Relaxed structures: R3m GeTe(11-20) on P63/mmc MoSe2(0001)

4 cells of GeTe(11-20) on 11 of MoSe2(0001), with [1-10-1] along [5-4-10]; the film is strained by +1.4% and −0.7% in the plane and −0.5% along its normal. The learned potential PET-MAD placed the film on the substrate, for up to three pairs of terminations. DFT then relaxed up to 6 Å on each side of the interface, with the rest of the substrate held and the rest of the film rigid, and the same atoms of each slab alone.

The strained slab of R3m GeTe(11-20) alone (44 Ge and 44 Te atoms), relaxed in r2SCAN+rVV10:
88
Lattice="-1.655 8.5995 0 -11.5849 -2.8665 0 0 0 34.56" pbc="T T F"
Te -7.989 1.238 6.882
Te -2.196 2.67 6.882
Te -8.815 5.537 6.881
Te -3.022 6.97 6.881
Ge -11.202 0.377 7.117
Ge -5.41 1.811 7.118
Ge -12.028 4.678 7.116
Ge -6.236 6.112 7.115
Ge -7.706 -1.117 8.767
Ge -1.914 0.316 8.767
Ge -8.535 3.185 8.767
Ge -2.742 4.617 8.766
Te -10.504 -1.651 8.916
Te -4.712 -0.217 8.916
Te -11.333 2.65 8.916
Te -5.54 4.084 8.916
Te -8.021 1.206 11.018
Te -2.229 2.639 11.019
Te -8.849 5.505 11.019
Te -3.056 6.938 11.019
Ge -11.127 0.151 11.141
Ge -5.334 1.585 11.142
Ge -11.955 4.451 11.142
Ge -6.162 5.885 11.142
Te -10.498 -1.721 13.123
Ge -7.735 -1.33 13.123
Te -4.705 -0.288 13.123
Ge -1.943 0.104 13.123
Te -11.325 2.578 13.123
Ge -8.563 2.97 13.123
Te -5.533 4.012 13.123
Ge -2.77 4.403 13.123
Ge -11.045 0.104 15.199
Te -8.015 1.145 15.199
Ge -5.253 1.537 15.199
Te -2.223 2.578 15.199
Ge -11.873 4.403 15.199
Te -8.843 5.445 15.199
Ge -6.08 5.837 15.199
Te -3.05 6.878 15.199
Te -10.498 -1.721 17.276
Ge -7.735 -1.33 17.276
Te -4.705 -0.288 17.276
Ge -1.943 0.104 17.276
Te -11.325 2.578 17.276
Ge -8.563 2.97 17.276
Te -5.533 4.012 17.276
Ge -2.77 4.403 17.276
Ge -11.045 0.104 19.353
Te -8.015 1.145 19.353
Ge -5.253 1.537 19.353
Te -2.223 2.578 19.353
Ge -11.873 4.403 19.353
Te -8.843 5.445 19.353
Ge -6.08 5.837 19.353
Te -3.05 6.878 19.353
Te -10.498 -1.721 21.43
Ge -7.735 -1.33 21.43
Te -4.705 -0.288 21.43
Ge -1.943 0.104 21.43
Te -11.325 2.578 21.43
Ge -8.563 2.97 21.43
Te -5.533 4.012 21.43
Ge -2.77 4.403 21.43
Ge -11.127 0.14 23.413
Ge -5.335 1.573 23.413
Ge -11.955 4.439 23.413
Ge -6.162 5.873 23.413
Te -8.024 1.177 23.498
Te -2.231 2.611 23.498
Te -8.851 5.477 23.498
Te -3.059 6.91 23.498
Te -10.501 -1.666 25.647
Te -4.708 -0.233 25.647
Te -11.328 2.634 25.647
Te -5.535 4.067 25.647
Ge -7.708 -1.127 25.856
Ge -1.915 0.306 25.856
Ge -8.535 3.173 25.856
Ge -2.743 4.606 25.856
Ge -11.17 0.365 27.436
Ge -5.378 1.798 27.436
Ge -11.998 4.665 27.436
Ge -6.205 6.098 27.436
Te -7.995 1.205 27.727
Te -2.202 2.638 27.727
Te -8.822 5.505 27.727
Te -3.03 6.938 27.727
